Relaxed crystal structures

RbCr5Se8 (C2/m), relaxed in r2SCAN:
{"group": "C2/m", "cell": {"a": 18.974, "b": 3.682, "c": 9.157, "beta": 105.05}, "sites": [["Rb", "2a", 0, 0, 0], ["Cr", "2d", 0, 0.5, 0.5], ["Cr", "4i", 0.1587, 0, 0.4778], ["Cr", "4i", 0.2046, 0, 0.8344], ["Se", "4i", 0.0758, 0, 0.6518], ["Se", "4i", 0.2615, 0, 0.3433], ["Se", "4i", 0.329, 0, 0.0114], ["Se", "4i", 0.4142, 0, 0.6717]]}

CsCr5Se8 (Immm), relaxed in r2SCAN:
{"group": "Immm", "cell": {"a": 11.198, "b": 3.685, "c": 15.339}, "sites": [["Cs", "2a", 0, 0, 0], ["Cr", "2c", 0, 0, 0.5], ["Cr", "8m", 0.1686, 0.5, 0.3318], ["Se", "8m", 0.1802, 0.5, 0.1697], ["Se", "4i", 0, 0, 0.334], ["Se", "4e", 0.3438, 0, 0]]}

KCr5Se8 (P2/m), relaxed in r2SCAN:
{"group": "P2/m", "cell": {"a": 6.324, "b": 3.685, "c": 13.841, "beta": 100.54}, "sites": [["K", "1f", 0, 0.5, 0.5], ["Cr", "1a", 0, 0, 0], ["Cr", "2m", 0.1025, 0, 0.2268], ["Cr", "2n", 0.5727, 0.5, 0.2136], ["Se", "2m", 0.37, 0, 0.1107], ["Se", "2n", 0.8809, 0.5, 0.1086], ["Se", "2m", 0.785, 0, 0.3127], ["Se", "2n", 0.3017, 0.5, 0.3239]]}

RbCr5Se8 (P2/m), relaxed in r2SCAN:
{"group": "P2/m", "cell": {"a": 6.335, "b": 3.688, "c": 14.232, "beta": 97.55}, "sites": [["Rb", "1g", 0.5, 0, 0.5], ["Cr", "1a", 0, 0, 0], ["Cr", "2m", 0.0727, 0, 0.2181], ["Cr", "2n", 0.549, 0.5, 0.2061], ["Se", "2m", 0.3555, 0, 0.1069], ["Se", "2n", 0.8674, 0.5, 0.1048], ["Se", "2m", 0.7503, 0, 0.3019], ["Se", "2n", 0.26, 0.5, 0.3111]]}

NaCr5Se8 (C2/m), relaxed in r2SCAN:
{"group": "C2/m", "cell": {"a": 12.654, "b": 7.391, "c": 7.558, "beta": 124.27}, "sites": [["Na", "2c", 0, 0, 0.5], ["Cr", "2a", 0, 0, 0], ["Cr", "2b", 0, 0.5, 0], ["Cr", "4e", 0.25, 0.25, 0], ["Cr", "2d", 0, 0.5, 0.5], ["Se", "4i", 0.249, 0, 0.2307], ["Se", "4i", 0.7379, 0, 0.2194], ["Se", "8j", 0.9927, 0.2618, 0.2287]]}

CsCr5Se8 (C2/m), relaxed in r2SCAN:
{"group": "C2/m", "cell": {"a": 19.157, "b": 3.692, "c": 10.852, "beta": 124.22}, "sites": [["Cs", "2a", 0, 0, 0], ["Cr", "2d", 0, 0.5, 0.5], ["Cr", "4i", 0.1614, 0, 0.4889], ["Cr", "4i", 0.2763, 0, 0.1625], ["Se", "4i", 0.3229, 0, 0.9893], ["Se", "4i", 0.557, 0, 0.339], ["Se", "4i", 0.8903, 0, 0.3437], ["Se", "4i", 0.2349, 0, 0.3491]]}
